Relaxed structures from a DFT study of the reaction Cl* + H* → HCl(g) (recombinative desorption) at neighbouring atoms of two dimers in one row (Si-Cl and Si-H) on otherwise clean Si(001)-2×1, with one Ge atom just under the site

They can include metastable forms and reference structures, such as a clean host or a free molecule. Learned potentials proposed many of the starting structures, and made any amorphous part.

A slab (GeH32Si111), relaxed in r2SCAN+rVV10 with the first 64 atoms held:
144
Lattice="15.3748 0 0 0 15.3748 0 0 0 22.5" pbc="T T F"
H 1.922 0.789 6
H 5.766 0.789 6
H 9.609 0.789 6
H 13.453 0.789 6
H 1.922 3.055 6
H 5.766 3.055 6
H 9.609 3.055 6
H 13.453 3.055 6
H 1.922 4.633 6
H 5.766 4.633 6
H 9.609 4.633 6
H 13.453 4.633 6
H 1.922 6.899 6
H 5.766 6.899 6
H 9.609 6.899 6
H 13.453 6.899 6
H 1.922 8.476 6
H 5.766 8.476 6
H 9.609 8.476 6
H 13.453 8.476 6
H 1.922 10.742 6
H 5.766 10.742 6
H 9.609 10.742 6
H 13.453 10.742 6
H 1.922 12.32 6
H 5.766 12.32 6
H 9.609 12.32 6
H 13.453 12.32 6
H 1.922 14.586 6
H 5.766 14.586 6
H 9.609 14.586 6
H 13.453 14.586 6
Si 1.922 1.922 6.968
Si 5.766 1.922 6.968
Si 9.609 1.922 6.968
Si 13.453 1.922 6.968
Si 1.922 5.766 6.968
Si 5.766 5.766 6.968
Si 9.609 5.766 6.968
Si 13.453 5.766 6.968
Si 1.922 9.609 6.968
Si 5.766 9.609 6.968
Si 9.609 9.609 6.968
Si 13.453 9.609 6.968
Si 1.922 13.453 6.968
Si 5.766 13.453 6.968
Si 9.609 13.453 6.968
Si 13.453 13.453 6.968
Si 0 1.922 8.327
Si 3.844 1.922 8.327
Si 7.687 1.922 8.327
Si 11.531 1.922 8.327
Si 0 5.766 8.327
Si 3.844 5.766 8.327
Si 7.687 5.766 8.327
Si 11.531 5.766 8.327
Si 0 9.609 8.327
Si 3.844 9.609 8.327
Si 7.687 9.609 8.327
Si 11.531 9.609 8.327
Si 0 13.453 8.327
Si 3.844 13.453 8.327
Si 7.687 13.453 8.327
Si 11.531 13.453 8.327
Si 3.911 0 9.682
Si 7.673 0.001 9.686
Si 11.597 0 9.681
Si 15.361 0 9.685
Si 3.857 3.842 9.684
Si 7.623 3.844 9.684
Si 11.546 3.843 9.686
Si 15.309 3.843 9.681
Si 3.905 7.689 9.68
Si 7.671 7.687 9.686
Si 11.595 7.688 9.682
Si 15.357 7.688 9.685
Si 3.86 11.531 9.686
Si 7.623 11.531 9.682
Si 11.548 11.531 9.684
Si 15.311 11.531 9.681
Si 1.957 0.001 10.94
Si 9.644 0.002 10.941
Si 1.888 3.844 10.939
Si 9.578 3.843 10.944
Si 1.951 7.689 10.939
Si 9.642 7.686 10.943
Si 1.89 11.532 10.94
Si 9.578 11.529 10.939
Si 5.797 0.002 11.144
Si 5.733 3.84 11.14
Si 13.423 3.843 11.142
Si 5.79 7.692 11.139
Si 13.481 7.686 11.143
Si 5.737 11.531 11.143
Si 13.425 11.531 11.14
Si 13.485 15.373 11.139
Si 1.924 1.923 12.268
Si 9.614 1.922 12.273
Si 1.911 5.767 12.264
Si 9.62 5.765 12.267
Si 1.921 9.61 12.268
Si 9.611 9.609 12.27
Si 1.923 13.454 12.268
Si 9.612 13.452 12.264
Si 13.458 1.918 12.546
Si 5.727 5.768 12.534
Si 13.454 9.61 12.548
Si 13.455 13.451 12.549
Si 5.77 1.923 12.556
Si 13.449 5.763 12.553
Si 5.767 9.61 12.554
Si 5.767 13.454 12.552
Si 3.739 1.815 13.806
Si 11.436 1.808 13.804
Si 0.108 2.025 13.801
Si 7.8 2.023 13.813
Si 0.101 5.655 13.803
Ge 7.762 5.664 13.84
Si 3.719 5.874 13.802
Si 11.425 5.869 13.807
Si 3.737 9.502 13.804
Si 11.43 9.501 13.804
Si 0.105 9.715 13.802
Si 7.797 9.729 13.807
Si 0.107 13.342 13.804
Si 7.797 13.347 13.8
Si 3.739 13.56 13.804
Si 11.427 13.558 13.8
Si 2.846 3.841 14.539
Si 10.55 3.831 14.543
Si 0.987 7.685 14.536
Si 2.851 11.531 14.536
Si 10.541 11.53 14.535
Si 0.993 15.371 14.537
Si 8.688 15.37 14.532
Si 8.696 7.718 14.563
Si 3.216 -0.001 15.264
Si 0.622 3.84 15.263
Si 8.334 3.804 15.31
Si 3.21 7.688 15.265
Si 10.926 7.69 15.272
Si 0.627 11.528 15.264
Si 8.319 11.54 15.266
Si 10.911 15.37 15.264

A slab (GeH32Si111), relaxed in r2SCAN+rVV10 with the first 64 atoms held:
144
Lattice="15.3748 0 0 0 15.3748 0 0 0 22.5" pbc="T T F"
H 1.922 0.789 6
H 5.766 0.789 6
H 9.609 0.789 6
H 13.453 0.789 6
H 1.922 3.055 6
H 5.766 3.055 6
H 9.609 3.055 6
H 13.453 3.055 6
H 1.922 4.633 6
H 5.766 4.633 6
H 9.609 4.633 6
H 13.453 4.633 6
H 1.922 6.899 6
H 5.766 6.899 6
H 9.609 6.899 6
H 13.453 6.899 6
H 1.922 8.476 6
H 5.766 8.476 6
H 9.609 8.476 6
H 13.453 8.476 6
H 1.922 10.742 6
H 5.766 10.742 6
H 9.609 10.742 6
H 13.453 10.742 6
H 1.922 12.32 6
H 5.766 12.32 6
H 9.609 12.32 6
H 13.453 12.32 6
H 1.922 14.586 6
H 5.766 14.586 6
H 9.609 14.586 6
H 13.453 14.586 6
Si 1.922 1.922 6.968
Si 5.766 1.922 6.968
Si 9.609 1.922 6.968
Si 13.453 1.922 6.968
Si 1.922 5.766 6.968
Si 5.766 5.766 6.968
Si 9.609 5.766 6.968
Si 13.453 5.766 6.968
Si 1.922 9.609 6.968
Si 5.766 9.609 6.968
Si 9.609 9.609 6.968
Si 13.453 9.609 6.968
Si 1.922 13.453 6.968
Si 5.766 13.453 6.968
Si 9.609 13.453 6.968
Si 13.453 13.453 6.968
Si 0 1.922 8.327
Si 3.844 1.922 8.327
Si 7.687 1.922 8.327
Si 11.531 1.922 8.327
Si 0 5.766 8.327
Si 3.844 5.766 8.327
Si 7.687 5.766 8.327
Si 11.531 5.766 8.327
Si 0 9.609 8.327
Si 3.844 9.609 8.327
Si 7.687 9.609 8.327
Si 11.531 9.609 8.327
Si 0 13.453 8.327
Si 3.844 13.453 8.327
Si 7.687 13.453 8.327
Si 11.531 13.453 8.327
Si 3.86 0 9.686
Si 7.623 0 9.682
Si 11.548 0 9.684
Si 15.311 0 9.681
Si 3.905 3.842 9.68
Si 7.671 3.845 9.687
Si 11.595 3.843 9.682
Si 15.357 3.844 9.685
Si 3.857 7.689 9.684
Si 7.623 7.686 9.684
Si 11.546 7.688 9.686
Si 15.309 7.688 9.681
Si 3.911 11.531 9.682
Si 7.674 11.53 9.686
Si 11.598 11.531 9.681
Si 15.361 11.532 9.684
Si 1.89 0.002 10.941
Si 1.951 3.846 10.939
Si 9.642 3.843 10.943
Si 1.888 7.69 10.94
Si 9.578 7.685 10.945
Si 1.957 11.534 10.94
Si 9.645 11.527 10.941
Si 9.579 15.373 10.939
Si 5.737 0 11.143
Si 13.425 0 11.14
Si 5.79 3.839 11.139
Si 13.481 3.845 11.142
Si 5.733 7.691 11.14
Si 13.423 7.688 11.142
Si 5.797 11.529 11.144
Si 13.485 11.534 11.139
Si 1.921 1.925 12.267
Si 9.612 1.919 12.268
Si 1.911 5.768 12.266
Si 9.62 5.763 12.27
Si 1.925 9.612 12.267
Si 9.614 9.606 12.272
Si 1.924 13.455 12.269
Si 9.612 13.451 12.266
Si 13.454 1.921 12.548
Si 5.726 5.763 12.534
Si 13.457 9.613 12.547
Si 13.455 13.454 12.549
Si 5.766 1.922 12.554
Si 13.449 5.767 12.551
Si 5.77 9.608 12.557
Si 5.767 13.452 12.551
Si 0.106 1.814 13.802
Si 7.798 1.804 13.803
Si 3.735 2.03 13.803
Si 11.429 2.03 13.803
Si 3.719 5.656 13.805
Si 11.426 5.662 13.808
Si 0.1 5.872 13.803
Ge 7.76 5.869 13.843
Si 0.108 9.505 13.801
Si 7.802 9.509 13.811
Si 3.738 9.714 13.805
Si 11.436 9.725 13.804
Si 3.74 13.344 13.806
Si 11.428 13.349 13.801
Si 0.107 13.56 13.803
Si 7.796 13.56 13.802
Si 10.541 0.002 14.535
Si 0.988 3.843 14.538
Si 2.844 7.688 14.54
Si 10.554 7.701 14.545
Si 0.996 11.532 14.537
Si 8.685 11.537 14.534
Si 2.853 15.373 14.536
Si 8.696 3.816 14.562
Si 0.629 0 15.262
Si 3.211 3.841 15.267
Si 10.925 3.841 15.272
Si 0.618 7.689 15.26
Si 8.336 7.729 15.311
Si 3.219 11.53 15.265
Si 10.909 11.537 15.265
Si 8.318 15.369 15.264
